Relaxed crystal structures

LuRh2 (Fd-3m), relaxed in PBE:
{"group": "Fd-3m", "origin": 2, "cell": {"a": 7.474}, "sites": [["Lu", "8a", 0.125, 0.125, 0.125], ["Rh", "16d", 0.5, 0.5, 0.5]]}

Lu5Rh3 (P63/mcm), relaxed in PBE:
{"group": "P6_3/mcm", "cell": {"a": 8.14, "c": 6.124}, "sites": [["Lu", "4d", "1/3", "2/3", 0], ["Lu", "6g", 0.2518, 0, 0.25], ["Rh", "6g", 0.6027, 0, 0.25]]}

SrLu4Rh5 (P4/mmm), relaxed in PBE:
{"group": "P4/mmm", "cell": {"a": 3.39, "c": 17.305}, "sites": [["Sr", "1a", 0, 0, 0], ["Rh", "2h", 0.5, 0.5, 0.1228], ["Lu", "2g", 0, 0, 0.2084], ["Rh", "2h", 0.5, 0.5, 0.309], ["Lu", "2g", 0, 0, 0.4031], ["Rh", "1d", 0.5, 0.5, 0.5]]}

BaLu4Rh5 (P4/mmm), relaxed in PBE:
{"group": "P4/mmm", "cell": {"a": 3.384, "c": 17.747}, "sites": [["Ba", "1a", 0, 0, 0], ["Rh", "2h", 0.5, 0.5, 0.1301], ["Lu", "2g", 0, 0, 0.2139], ["Rh", "2h", 0.5, 0.5, 0.3126], ["Lu", "2g", 0, 0, 0.4049], ["Rh", "1d", 0.5, 0.5, 0.5]]}

BaLu2Rh6 (P-3m1), relaxed in PBE:
{"group": "P-3m1", "cell": {"a": 5.361, "c": 13.37}, "sites": [["Ba", "2d", "1/3", "2/3", 0.0397], ["Lu", "2d", "1/3", "2/3", 0.2949], ["Lu", "2c", 0, 0, 0.3775], ["Rh", "1a", 0, 0, 0], ["Rh", "2d", "1/3", "2/3", 0.6581], ["Rh", "3f", 0.5, 0, 0.5], ["Rh", "6i", 0.8356, 0.1644, 0.1859]]}

Ba2Lu4Rh11 (P-3m1), relaxed in PBE:
{"group": "P-3m1", "cell": {"a": 5.302, "c": 13.975}, "sites": [["Ba", "2d", "1/3", "2/3", 0.0567], ["Lu", "2d", "1/3", "2/3", 0.3037], ["Lu", "2c", 0, 0, 0.3847], ["Rh", "2d", "1/3", "2/3", 0.6534], ["Rh", "3f", 0.5, 0, 0.5], ["Rh", "6i", 0.8358, 0.1642, 0.1975]]}

Cs2Lu4Rh11 (P-3m1), relaxed in PBE:
{"group": "P-3m1", "cell": {"a": 5.257, "c": 19.032}, "sites": [["Cs", "2d", "1/3", "2/3", 0.1412], ["Lu", "2d", "1/3", "2/3", 0.3483], ["Lu", "2c", 0, 0, 0.4142], ["Rh", "2d", "1/3", "2/3", 0.6126], ["Rh", "3f", 0.5, 0, 0.5], ["Rh", "6i", 0.8355, 0.1645, 0.2777]]}
